Relaxed point defects in Ni3Si2 (Cmcm)

Each is one defect in a periodic cell, named by the atoms that it adds and removes. Nearby atoms may have rearranged, and its site needn't be the most stable one. Unless it was free, the lattice is the bulk crystal's, which may come from another functional.

One interstitial Sc atom (Ni48ScSi32), relaxed in r2SCAN with the lattice free:
81
Lattice="6.0513 -5.4249 -6.9504 6.0366 -5.3187 6.8518 -6.1057 -5.3795 6.8655" pbc="T T T"
Si 4.604 -6.066 -5.299
Ni 3.914 -4.218 -3.919
Ni 6.084 -5.488 -3.598
Ni 3.972 -6.692 -3.147
Ni 2.357 -8.142 -1.823
Si 6.042 -7.018 -1.788
Ni 2.189 -5.437 -1.826
Si 4.65 -4.723 -1.837
Ni 6.01 -9.427 -1.547
Si 1.896 -3.418 -0.683
Ni 3.957 -6.654 -0.519
Si 4.1 -8.925 -0.407
Si 7.9 -8.869 -0.34
Si 1.772 -6.937 0.06
Ni 3.753 -4.315 0.229
Ni 10.013 -9.491 0.288
Ni -0.018 -2.535 0.336
Ni 2.001 -9.404 0.415
Ni 6.037 -7.78 0.398
Ni 3.853 -10.824 1.298
Ni -0.029 -6.74 1.543
Ni 6.014 -11.989 1.577
Si 1.444 -11.496 1.609
Ni 8.207 -10.726 1.569
Si 5.993 -9.687 1.597
Si -0.119 -9.194 1.582
Si 4.6 -5.999 1.642
Si 0.07 -4.404 1.589
Ni 2.051 -2.927 1.602
Ni 3.863 -8.184 1.705
Ni 8.45 -7.96 1.652
Ni 2.165 -5.505 1.858
Si 1.909 -7.6 2.683
Ni 4.019 -3.88 2.803
Si 7.885 -12.484 2.993
Ni 2.29 -9.77 2.992
Ni 6.018 -7.84 2.957
Si -1.948 -7.301 3.003
Ni 0.015 -2.587 3.039
Si 4.251 -12.151 3.201
Si 7.78 -9.146 3.489
Si -1.846 -3.611 3.601
Ni 6.022 -13.558 3.724
Ni -0.034 -8.452 3.707
Ni 3.792 -6.472 3.725
Ni 2.031 -12.147 3.759
Si 1.921 -3.677 3.779
Si 4.145 -8.75 3.922
Sc 0.241 -5.952 3.975
Ni 3.651 -13.456 5.033
Ni 2.207 -8.001 4.97
Ni -2.395 -5.156 5.036
Si 6.019 -11.706 5.054
Ni 3.795 -10.723 5.054
Si 1.331 -10.111 5.055
Ni 6.03 -9.443 5.057
Si 6.057 -6.962 5.077
Si 4.633 -4.679 5.079
Ni -2.207 -7.892 5.194
Ni 2.321 -5.193 5.393
Ni 5.995 -13.595 6.298
Ni 3.999 -6.698 6.318
Ni 2.032 -11.945 6.387
Ni -0.047 -8.147 6.403
Si -0.838 -5.979 6.418
Ni -3.9 -6.557 6.473
Si 4.245 -9.132 6.638
Ni -0.076 -10.676 6.818
Ni -6.08 -5.398 6.849
Si 4.143 -12.448 7.047
Si 1.815 -7.004 7.002
Ni 2.067 -9.447 7.172
Si -2.05 -7.626 7.699
Si 1.387 -11.316 8.54
Si 0.087 -9.043 8.529
Ni 3.562 -7.927 8.494
Ni 3.868 -10.694 8.593
Ni 2.045 -9.465 9.855
Ni -0.093 -10.693 10.234
Ni 2.003 -12.044 10.697
Si 1.314 -10.036 11.992
